Relaxed structures from a DFT study of these cases:
- the (0001) surface of Ti5Si3 (P63/mcm)
- the (10-10) surface of Ti5Si3 (P63/mcm)
- the (10-11) surface of Ti5Si3 (P63/mcm)

They can include metastable forms and reference structures, such as a clean host or a free molecule. Learned potentials proposed many of the starting structures, and made any amorphous part.

A slab (16 Si and 24 Ti atoms), relaxed in rev-vdW-DF2 with the first 8 atoms held:
40
Lattice="5.1048 0 0 0 7.4443 0 0 0 29" pbc="T T F"
Ti 0 0 12.447
Ti 2.552 0 12.447
Si 3.829 2.264 12.823
Si 1.276 5.18 12.823
Si 1.276 1.458 14.22
Si 3.829 5.987 14.22
Ti 0 3.722 14.596
Ti 2.552 3.722 14.596
Ti 5.033 3.423 6.168
Ti 2.481 4.022 6.167
Si 1.661 1.57 6.391
Si 4.213 5.874 6.39
Si 3.558 2.27 7.839
Si 1.006 5.175 7.839
Ti 0.034 0.168 8.054
Ti 2.587 7.276 8.053
Ti 1.099 2.832 8.761
Ti 3.651 4.613 8.76
Si 1.283 0.784 10.271
Ti 3.819 1.86 10.321
Ti 1.267 5.584 10.32
Si 3.836 6.66 10.271
Ti 1.282 2.787 11.895
Ti 3.835 4.658 11.895
Ti 3.823 0.936 15.148
Ti 1.27 6.509 15.148
Ti 1.287 1.862 16.722
Ti 3.839 5.582 16.722
Si 3.823 2.938 16.772
Si 1.27 4.506 16.772
Ti 4.01 0.891 18.282
Ti 1.457 6.554 18.282
Ti 5.073 3.554 18.99
Ti 2.521 3.891 18.99
Si 1.55 1.453 19.203
Si 4.103 5.992 19.203
Si 3.446 2.152 20.652
Si 0.894 5.293 20.652
Ti 0.075 0.3 20.874
Ti 2.628 7.144 20.874

A slab (16 Si and 20 Ti atoms), relaxed in rev-vdW-DF2 with the first 8 atoms held:
36
Lattice="5.1048 0 0 0 7.4443 0 0 0 28" pbc="T T F"
Ti 0 0 12.071
Ti 2.552 0 12.071
Si 3.829 2.264 12.447
Si 1.276 5.18 12.447
Si 1.276 1.458 13.844
Si 3.829 5.987 13.844
Ti 0 3.722 14.22
Ti 2.552 3.722 14.22
Si 0.967 1.751 6.2
Si 3.52 5.687 6.202
Si 4.008 2.264 7.416
Si 1.457 5.177 7.417
Ti 2.509 0.11 7.638
Ti 5.061 7.33 7.639
Ti 1.375 2.832 8.439
Ti 3.929 4.609 8.442
Si 1.274 0.769 9.897
Ti 3.847 1.873 9.945
Ti 1.296 5.57 9.945
Si 3.827 6.674 9.897
Ti 1.271 2.791 11.518
Ti 3.824 4.654 11.519
Ti 3.824 0.932 14.772
Ti 1.271 6.513 14.773
Ti 1.296 1.848 16.346
Ti 3.848 5.596 16.347
Si 3.827 2.952 16.395
Si 1.275 4.491 16.395
Ti 3.93 0.886 17.849
Ti 1.376 6.553 17.854
Ti 5.062 3.607 18.653
Ti 2.51 3.833 18.654
Si 1.458 1.455 18.874
Si 4.01 5.986 18.876
Si 3.521 1.965 20.089
Si 0.967 5.471 20.093

A slab (18 Si and 30 Ti atoms), relaxed in rev-vdW-DF2 with the first 4 atoms held:
48
Lattice="5.1048 0 0 0 7.4443 0 0 0 31" pbc="T T F"
Si 1.276 0.807 14.972
Ti 3.829 1.864 14.972
Ti 1.276 5.58 14.972
Si 3.829 6.638 14.972
Si 1.277 1.466 5.998
Si 3.829 5.978 5.998
Ti 0.001 3.722 6.378
Ti 2.553 3.722 6.378
Ti 3.829 0.939 6.882
Ti 1.277 6.504 6.881
Ti 1.277 1.846 8.547
Si 3.829 2.897 8.511
Si 1.277 4.547 8.511
Ti 3.829 5.597 8.547
Ti 3.829 0.922 10.128
Ti 1.277 6.523 10.127
Ti 0 3.722 10.661
Ti 2.553 3.722 10.661
Si 1.277 1.455 11.053
Si 3.829 5.989 11.053
Si 3.829 2.267 12.444
Si 1.276 5.178 12.444
Ti 0 0 12.826
Ti 2.553 0 12.827
Ti 1.276 2.792 13.361
Ti 3.829 4.652 13.361
Ti 1.276 2.792 16.582
Ti 3.829 4.652 16.583
Ti 0 0 17.117
Ti 2.552 0 17.117
Si 3.829 2.267 17.499
Si 1.276 5.178 17.499
Si 1.276 1.455 18.89
Si 3.828 5.989 18.89
Ti 0 3.722 19.282
Ti 2.552 3.722 19.282
Ti 3.828 0.922 19.815
Ti 1.276 6.523 19.816
Ti 1.276 1.846 21.396
Si 3.829 2.897 21.433
Si 1.276 4.547 21.433
Ti 3.828 5.598 21.396
Ti 3.828 0.94 23.062
Ti 1.276 6.504 23.062
Ti 0 3.722 23.566
Ti 2.552 3.722 23.566
Si 1.276 1.466 23.946
Si 3.829 5.978 23.946

A slab (14 Si and 30 Ti atoms), relaxed in rev-vdW-DF2 with the first 4 atoms held:
44
Lattice="5.1048 0 0 0 7.4443 0 0 0 31" pbc="T T F"
Si 1.276 0.807 14.596
Ti 3.829 1.864 14.596
Ti 1.276 5.58 14.596
Si 3.829 6.638 14.596
Ti 0 3.724 6.131
Ti 2.552 3.721 6.131
Ti 3.828 0.869 6.793
Ti 1.276 6.578 6.795
Ti 1.276 1.863 8.101
Ti 3.829 5.582 8.101
Si 3.828 2.917 8.201
Si 1.276 4.528 8.201
Ti 3.829 0.912 9.746
Ti 1.276 6.532 9.747
Ti 0 3.722 10.326
Ti 2.552 3.722 10.326
Si 1.276 1.464 10.668
Si 3.829 5.981 10.668
Si 3.829 2.262 12.08
Si 1.276 5.182 12.08
Ti 0 0 12.438
Ti 2.552 0 12.438
Ti 1.276 2.795 12.991
Ti 3.828 4.649 12.991
Ti 1.276 2.796 16.201
Ti 3.829 4.649 16.201
Ti 0 0 16.755
Ti 2.552 0 16.754
Si 3.828 2.262 17.112
Si 1.276 5.182 17.112
Si 1.277 1.464 18.524
Si 3.828 5.981 18.524
Ti 0 3.722 18.865
Ti 2.552 3.723 18.867
Ti 3.829 0.912 19.446
Ti 1.276 6.532 19.445
Si 3.83 2.917 20.991
Si 1.273 4.528 20.991
Ti 1.277 1.863 21.091
Ti 3.826 5.582 21.09
Ti 3.825 0.869 22.399
Ti 1.272 6.578 22.397
Ti 0.002 3.717 23.063
Ti 2.555 3.727 23.059

A slab (14 Si and 30 Ti atoms, net moment 5.4 μB), relaxed in rev-vdW-DF2 with the first 4 atoms held:
44
Lattice="5.1048 0 0 0 7.4443 0 0 0 31" pbc="T T F"
Si 1.276 0.807 14.596
Ti 3.829 1.864 14.596
Ti 1.276 5.58 14.596
Si 3.829 6.638 14.596
Ti 0 3.723 6.13
Ti 2.552 3.721 6.13
Ti 3.828 0.865 6.786
Ti 1.276 6.581 6.786
Ti 1.276 1.871 8.108
Ti 3.829 5.574 8.108
Si 3.829 2.915 8.199
Si 1.277 4.529 8.198
Ti 3.828 0.914 9.747
Ti 1.276 6.531 9.747
Ti 0 3.722 10.324
Ti 2.552 3.722 10.324
Si 1.276 1.463 10.668
Si 3.829 5.981 10.668
Si 3.829 2.262 12.079
Si 1.276 5.182 12.079
Ti 0 0 12.438
Ti 2.552 0 12.438
Ti 1.276 2.796 12.991
Ti 3.829 4.649 12.991
Ti 1.276 2.796 16.201
Ti 3.829 4.649 16.201
Ti 0 0 16.754
Ti 2.552 0 16.754
Si 3.828 2.262 17.113
Si 1.276 5.182 17.113
Si 1.276 1.463 18.523
Si 3.828 5.981 18.524
Ti 0 3.722 18.868
Ti 2.552 3.722 18.868
Ti 3.829 0.914 19.445
Ti 1.276 6.531 19.445
Si 3.829 2.915 20.993
Si 1.275 4.529 20.994
Ti 1.276 1.871 21.084
Ti 3.827 5.574 21.084
Ti 3.825 0.865 22.406
Ti 1.272 6.581 22.406
Ti 0.002 3.717 23.063
Ti 2.555 3.727 23.061

A slab (14 Si and 26 Ti atoms), relaxed in rev-vdW-DF2 with the first 4 atoms held:
40
Lattice="5.1048 0 0 0 7.4443 0 0 0 30" pbc="T T F"
Si 1.276 0.807 14.056
Ti 3.829 1.864 14.056
Ti 1.276 5.58 14.056
Si 3.829 6.638 14.056
Ti 3.828 0.53 6.565
Ti 1.273 6.913 6.564
Ti 1.275 1.991 7.589
Si 3.828 2.845 7.623
Si 1.276 4.598 7.623
Ti 3.829 5.452 7.589
Ti 3.828 0.898 9.259
Ti 1.275 6.546 9.258
Ti 0 3.723 9.744
Ti 2.552 3.72 9.744
Si 1.275 1.479 10.143
Si 3.827 5.965 10.143
Si 3.83 2.276 11.538
Si 1.278 5.168 11.538
Ti 2.553 0.001 11.897
Ti 0 7.443 11.897
Ti 1.277 2.798 12.466
Ti 3.829 4.645 12.467
Ti 1.277 2.799 15.646
Ti 3.83 4.646 15.647
Ti 2.553 0.002 16.215
Ti 0.001 7.443 16.215
Si 3.831 2.276 16.575
Si 1.279 5.169 16.574
Si 1.275 1.48 17.969
Si 3.827 5.966 17.97
Ti 0.001 3.724 18.368
Ti 2.553 3.721 18.368
Ti 3.828 0.899 18.855
Ti 1.276 6.547 18.854
Ti 1.276 1.992 20.523
Si 3.829 2.846 20.489
Si 1.277 4.6 20.489
Ti 3.829 5.454 20.524
Ti 3.829 0.532 21.55
Ti 1.274 6.914 21.548

A slab (14 Si and 22 Ti atoms), relaxed in rev-vdW-DF2 with the first 4 atoms held:
36
Lattice="5.1048 0 0 0 7.4443 0 0 0 26" pbc="T T F"
Si 1.276 0.807 12.447
Ti 3.829 1.864 12.447
Ti 1.276 5.58 12.447
Si 3.829 6.638 12.447
Si 3.818 2.931 5.971
Si 1.271 4.515 5.971
Ti 1.268 1.876 6.087
Ti 3.822 5.571 6.087
Ti 3.824 0.947 7.586
Ti 1.272 6.5 7.587
Ti 2.546 3.726 8.132
Ti 5.098 3.721 8.129
Si 1.274 1.446 8.532
Si 3.827 6.001 8.531
Si 3.822 2.266 9.916
Si 1.268 5.179 9.916
Ti 5.102 0.003 10.301
Ti 2.549 7.442 10.301
Ti 1.273 2.798 10.848
Ti 3.824 4.648 10.848
Ti 1.282 2.799 14.043
Ti 3.833 4.648 14.043
Ti 0.004 0 14.592
Ti 2.556 0.002 14.593
Si 3.836 2.267 14.977
Si 1.28 5.18 14.976
Si 1.279 1.448 16.359
Si 3.836 5.999 16.36
Ti 0.007 3.724 16.766
Ti 2.559 3.723 16.757
Ti 3.833 0.945 17.305
Ti 1.285 6.5 17.304
Ti 1.278 1.878 18.804
Ti 3.846 5.565 18.804
Si 3.826 2.927 18.919
Si 1.295 4.517 18.92

A slab (16 Si and 28 Ti atoms), relaxed in rev-vdW-DF2 with the first 8 atoms held:
44
Lattice="5.1048 0 0 0 7.4443 0 0 0 30" pbc="T T F"
Ti 0 3.722 12.987
Ti 2.552 3.722 12.987
Si 1.276 1.458 13.362
Si 3.829 5.987 13.362
Si 3.829 2.264 14.76
Si 1.276 5.18 14.76
Ti 0 0 15.136
Ti 2.552 0 15.136
Ti 1.278 2.675 6.196
Ti 3.829 4.771 6.195
Ti 0.001 0.001 6.628
Ti 2.554 0.001 6.628
Si 3.831 2.278 6.654
Si 1.277 5.168 6.655
Si 1.277 1.423 8.405
Si 3.83 6.022 8.405
Ti 0.001 3.722 8.624
Ti 2.553 3.723 8.624
Ti 3.829 0.972 9.205
Ti 1.277 6.473 9.206
Si 3.829 2.928 10.823
Si 1.277 4.515 10.824
Ti 1.276 1.866 10.865
Ti 3.829 5.578 10.865
Ti 3.829 0.928 12.432
Ti 1.276 6.517 12.432
Ti 1.276 2.794 15.69
Ti 3.829 4.65 15.69
Si 1.276 0.794 17.299
Ti 3.829 1.856 17.258
Ti 1.276 5.588 17.258
Si 3.828 6.651 17.299
Ti 1.275 2.75 18.918
Ti 3.828 4.694 18.917
Ti 2.552 0 19.499
Ti 5.104 0 19.499
Si 3.827 2.3 19.717
Si 1.275 5.145 19.717
Si 1.275 1.445 21.469
Ti 2.551 3.722 21.495
Ti 5.104 3.722 21.495
Si 3.827 5.999 21.468
Ti 3.827 1.048 21.926
Ti 1.275 6.396 21.928

A slab (15 Si and 27 Ti atoms), relaxed in rev-vdW-DF2 with the first 10 atoms held:
42
Lattice="7.4443 0 0 -3.7222 6.447 0 0 0 26" pbc="T T F"
Ti 3.722 2.149 11.105
Ti 0 4.298 11.105
Ti 1.858 0 12.381
Si 4.529 0 12.381
Ti -0.929 1.609 12.381
Si 1.458 2.525 12.381
Si -2.264 3.922 12.381
Ti 2.793 4.838 12.381
Ti 3.722 2.149 13.657
Ti 0 4.298 13.657
Ti 3.724 2.147 6.01
Ti -0.001 4.299 6.01
Si 4.535 0 7.156
Si 1.455 2.52 7.152
Si -2.267 3.927 7.155
Ti 1.901 0 7.448
Ti -0.95 1.646 7.449
Ti 2.773 4.802 7.451
Ti 3.722 2.15 8.501
Ti 0.001 4.298 8.501
Ti 5.59 0 9.795
Ti 0.928 1.606 9.794
Ti -2.795 4.841 9.795
Si 2.924 0 9.865
Si -1.462 2.532 9.866
Si 2.261 3.915 9.867
Si 2.924 0 14.897
Si -1.462 2.532 14.897
Si 2.261 3.916 14.895
Ti 5.59 0 14.967
Ti 0.928 1.607 14.968
Ti -2.795 4.841 14.967
Ti 3.722 2.149 16.261
Ti 0.001 4.298 16.261
Ti 1.901 0 17.314
Ti -0.95 1.646 17.313
Ti 2.772 4.802 17.312
Si 4.535 0 17.606
Si 1.455 2.52 17.611
Si -2.267 3.927 17.607
Ti 3.724 2.148 18.752
Ti -0.001 4.299 18.752

A slab (15 Si and 27 Ti atoms, net moment 3.1 μB), relaxed in rev-vdW-DF2 with the first 10 atoms held:
42
Lattice="7.4443 0 0 -3.7222 6.447 0 0 0 26" pbc="T T F"
Ti 3.722 2.149 11.105
Ti 0 4.298 11.105
Ti 1.858 0 12.381
Si 4.529 0 12.381
Ti -0.929 1.609 12.381
Si 1.458 2.525 12.381
Si -2.264 3.922 12.381
Ti 2.793 4.838 12.381
Ti 3.722 2.149 13.657
Ti 0 4.298 13.657
Ti 3.722 2.148 6.005
Ti 0 4.298 6.002
Si 4.528 0.001 7.16
Si 1.46 2.526 7.159
Si 5.18 3.92 7.159
Ti -0.941 1.633 7.446
Ti 2.779 4.816 7.446
Ti -1.837 6.445 7.446
Ti 3.722 2.149 8.503
Ti 0 4.298 8.502
Ti 5.591 0 9.799
Ti 0.927 1.605 9.799
Ti -2.795 4.842 9.8
Si 2.925 0 9.861
Si -1.462 2.533 9.861
Si 2.259 3.914 9.861
Si 2.925 0 14.901
Si -1.463 2.533 14.901
Si 2.26 3.914 14.901
Ti 5.591 0 14.963
Ti 0.927 1.605 14.963
Ti -2.795 4.842 14.963
Ti 3.722 2.149 16.26
Ti 0 4.298 16.259
Ti 1.885 0.001 17.316
Ti 6.501 1.631 17.316
Ti 2.781 4.814 17.316
Si 1.457 2.527 17.604
Si -2.262 3.921 17.604
Si 0.805 6.445 17.602
Ti 3.722 2.148 18.76
Ti 0 4.299 18.757

A slab (18 Si and 28 Ti atoms), relaxed in rev-vdW-DF2 with the first 14 atoms held:
46
Lattice="7.4443 0 0 -3.7222 6.447 0 0 0 26" pbc="T T F"
Si 2.915 0 11.105
Ti 5.586 0 11.105
Ti 0.929 1.609 11.105
Si -1.458 2.525 11.105
Si 2.264 3.922 11.105
Ti -2.793 4.838 11.105
Ti 3.722 2.149 12.381
Ti 0 4.298 12.381
Ti 1.858 0 13.657
Si 4.529 0 13.657
Ti -0.929 1.609 13.657
Si 1.458 2.525 13.657
Si -2.264 3.922 13.657
Ti 2.793 4.838 13.657
Si 2.872 0 5.98
Si -1.436 2.487 5.98
Si 2.286 3.96 5.981
Ti 5.558 0 6.183
Ti 0.944 1.635 6.182
Ti -2.779 4.813 6.183
Ti 3.723 2.149 7.115
Ti 0 4.298 7.115
Ti 1.835 0 8.569
Si 4.5 0 8.567
Ti -0.918 1.59 8.569
Si 1.472 2.55 8.567
Si -2.25 3.898 8.567
Ti 2.804 4.857 8.57
Ti 3.722 2.149 9.833
Ti 0 4.298 9.833
Ti 3.722 2.149 14.93
Ti 0 4.298 14.93
Si 2.944 0 16.195
Ti 5.609 0 16.193
Ti 0.918 1.59 16.193
Si -1.472 2.549 16.195
Si 2.25 3.898 16.195
Ti -2.804 4.857 16.193
Ti 3.722 2.149 17.646
Ti 0 4.298 17.646
Ti 1.887 0 18.579
Ti -0.944 1.634 18.579
Ti 2.779 4.813 18.579
Si 4.572 0 18.781
Si 1.436 2.487 18.781
Si -2.286 3.96 18.781

A slab (21 Si and 33 Ti atoms), relaxed in rev-vdW-DF2 with the first 10 atoms held:
54
Lattice="7.4443 0 0 -3.7222 8.2233 0 0 0 26" pbc="T T F"
Ti 0.929 0.85 11.438
Ti 2.793 4.966 11.435
Si 5.18 4.248 12.003
Ti 3.722 2.065 12.103
Si -0.807 7.812 12.437
Ti 1.864 7.812 12.437
Ti 0 5.335 12.77
Si 1.458 3.152 12.871
Ti -0.929 2.435 13.439
Ti -2.793 6.55 13.436
Ti -0.082 5.478 6.101
Si -1.589 7.721 6.237
Si 0.662 3.047 6.406
Ti -0.13 0.501 6.65
Ti 5.557 3.234 6.672
Si 2.272 6.533 6.832
Ti 2.714 1.821 7.509
Ti 4.618 5.837 7.561
Si 5.167 1.13 8.032
Ti 0.068 7.126 8.049
Ti 1.885 4.577 8.378
Si -0.765 4.677 8.495
Ti 0.01 2.132 8.76
Si -2.281 8.15 8.76
Ti 4.654 3.414 9.442
Ti 2.791 7.473 9.399
Si 2.263 2.675 10.019
Ti 3.689 0.465 10.083
Si 0.798 6.203 10.41
Ti -1.885 6.252 10.455
Si 5.975 1.548 10.84
Ti -0.001 3.73 10.789
Si 2.252 5.852 14.034
Ti 3.721 3.67 14.085
Ti 1.837 1.149 14.419
Si 4.52 1.197 14.464
Ti -0.033 6.936 14.79
Si -1.459 4.726 14.855
Ti 0.932 3.986 15.432
Ti 2.79 8.15 15.476
Ti 3.732 5.268 16.114
Si -2.282 7.474 16.114
Si 2.956 2.723 16.379
Ti 5.607 2.823 16.495
Ti 3.79 0.274 16.825
Si 1.444 6.27 16.842
Ti 0.896 1.564 17.313
Ti -1.008 5.579 17.365
Si 5.994 0.867 18.042
Ti 1.834 4.166 18.202
Ti 3.591 6.9 18.224
Si 4.384 4.353 18.468
Si -1.589 7.903 18.636
Ti 3.639 1.922 18.773

A slab (19 Si and 31 Ti atoms), relaxed in rev-vdW-DF2 with the first 10 atoms held:
50
Lattice="7.4443 0 0 -3.7222 8.2233 0 0 0 26" pbc="T T F"
Ti 0.929 0.85 11.004
Ti 2.793 4.966 11.001
Si 5.18 4.248 11.569
Ti 3.722 2.065 11.67
Si -0.807 7.812 12.003
Ti 1.864 7.812 12.003
Ti 0 5.335 12.337
Si 1.458 3.152 12.437
Ti -0.929 2.435 13.005
Ti -2.793 6.55 13.002
Si 0.874 2.854 5.936
Ti 0.111 0.424 6.286
Ti 5.824 3.145 6.299
Si 2.274 6.655 6.539
Ti 2.811 1.856 7.184
Si 5.212 0.931 7.432
Ti 4.475 5.817 7.422
Ti -0.107 7.049 7.479
Ti 1.761 4.543 7.878
Si -0.815 4.685 8.144
Ti -0.033 2.12 8.326
Si -2.268 8.167 8.407
Ti 4.655 3.333 9.003
Ti 2.804 7.482 9.074
Ti 3.729 0.459 9.613
Si 2.252 2.679 9.59
Si 0.761 6.171 9.905
Ti -1.901 6.248 10.061
Si 5.98 1.549 10.445
Ti -0.008 3.707 10.385
Ti 3.715 3.693 13.621
Si 2.258 5.851 13.562
Ti 1.82 1.152 13.946
Si 4.483 1.23 14.102
Si -1.47 4.721 14.417
Ti 0.008 6.941 14.393
Ti 2.805 8.142 14.932
Ti 0.933 4.068 15.003
Si -2.268 7.456 15.6
Ti 3.689 5.28 15.681
Si 2.908 2.715 15.862
Ti 5.484 2.857 16.129
Ti 3.615 0.351 16.528
Ti 0.753 1.583 16.584
Si 1.49 6.47 16.576
Ti -0.911 5.544 16.823
Si 5.996 0.745 17.467
Ti 2.102 4.255 17.707
Ti 3.835 6.977 17.72
Si 4.597 4.547 18.071

A slab (20 Si and 34 Ti atoms), relaxed in rev-vdW-DF2 with the first 12 atoms held:
54
Lattice="7.4443 0 0 -3.7222 8.2233 0 0 0 27" pbc="T T F"
Ti 3.722 0.481 11.336
Ti -1.864 6.227 11.67
Si 0.807 6.227 11.67
Ti 0 3.75 12.003
Si 5.987 1.568 12.103
Ti 0.929 0.85 12.672
Ti 2.793 4.966 12.669
Si 5.18 4.248 13.237
Ti 3.722 2.065 13.337
Si -0.807 7.812 13.671
Ti 1.864 7.812 13.671
Ti 0 5.335 14.004
Ti 3.503 6.887 6.021
Si -2.206 5.085 6.288
Ti 4.66 0.247 6.915
Ti 2.979 4.31 7.089
Si -1.525 7.514 7.075
Ti 0.151 5.461 7.203
Si 0.82 3.027 7.629
Ti 5.627 3.045 7.757
Ti 0.011 0.527 7.913
Si 2.265 6.602 8.169
Ti 2.825 1.759 8.672
Ti 4.625 5.887 8.788
Si 5.209 1.064 9.284
Ti -0.026 7.132 9.282
Si -0.758 4.636 9.637
Ti 1.877 4.638 9.723
Ti 0.009 2.143 9.993
Si -2.273 8.206 10.097
Ti 4.656 3.39 10.637
Ti 2.806 7.475 10.717
Si 2.269 2.647 11.24
Si 1.453 3.169 14.1
Ti -2.806 6.564 14.624
Ti -0.934 2.425 14.704
Si 2.273 5.833 15.243
Ti 3.713 3.672 15.348
Ti 1.845 1.178 15.617
Si 4.48 1.18 15.704
Si -1.487 4.751 16.057
Ti 0.026 6.907 16.059
Ti 2.819 8.153 16.553
Ti 0.897 4.057 16.668
Si -2.265 7.437 17.171
Ti 3.711 5.289 17.428
Ti 5.539 2.77 17.584
Si 2.902 2.789 17.711
Ti 3.571 0.355 18.138
Ti 0.743 1.506 18.251
Si 1.525 6.525 18.266
Ti -0.938 5.569 18.425
Si 5.928 0.731 19.052
Ti 3.941 7.152 19.32

A slab (18 Si and 32 Ti atoms), relaxed in rev-vdW-DF2 with the first 12 atoms held:
50
Lattice="7.4443 0 0 -3.7222 8.2233 0 0 0 26" pbc="T T F"
Ti 3.722 0.481 10.671
Ti -1.864 6.227 11.004
Si 0.807 6.227 11.004
Ti 0 3.75 11.338
Si 5.987 1.568 11.438
Ti 0.929 0.85 12.006
Ti 2.793 4.966 12.003
Si 5.18 4.248 12.571
Ti 3.722 2.065 12.672
Si -0.807 7.812 13.005
Ti 1.864 7.812 13.005
Ti 0 5.335 13.339
Ti 4.609 0.328 6.263
Ti 3.077 4.178 6.534
Ti -0.072 5.477 6.623
Si -1.467 7.685 6.582
Si 0.787 3.038 6.926
Ti -0.031 0.517 7.208
Ti 5.628 3.064 7.162
Si 2.254 6.587 7.329
Ti 2.806 1.774 7.992
Ti 4.682 5.901 8.072
Si 5.203 1.077 8.637
Ti 0.029 7.101 8.657
Si -0.773 4.64 9.005
Ti 1.873 4.637 9.002
Ti 0.008 2.143 9.325
Si -2.266 8.195 9.398
Ti 4.636 3.407 9.973
Ti 2.803 7.466 9.998
Si 2.262 2.655 10.571
Si 1.461 3.16 13.439
Ti -0.914 2.409 14.036
Ti -2.803 6.573 14.012
Si 2.266 5.844 14.612
Ti 3.714 3.673 14.684
Ti 1.85 1.179 15.007
Si 4.496 1.176 15.005
Si -1.481 4.739 15.373
Ti -0.029 6.938 15.352
Ti 2.763 8.139 15.938
Ti 0.916 4.041 16.017
Si -2.253 7.452 16.68
Ti 5.539 2.751 16.847
Ti 3.754 5.298 16.801
Si 2.936 2.778 17.083
Ti 3.795 0.339 17.386
Si 1.467 6.354 17.427
Ti 0.646 1.638 17.476
Ti -0.887 5.488 17.747
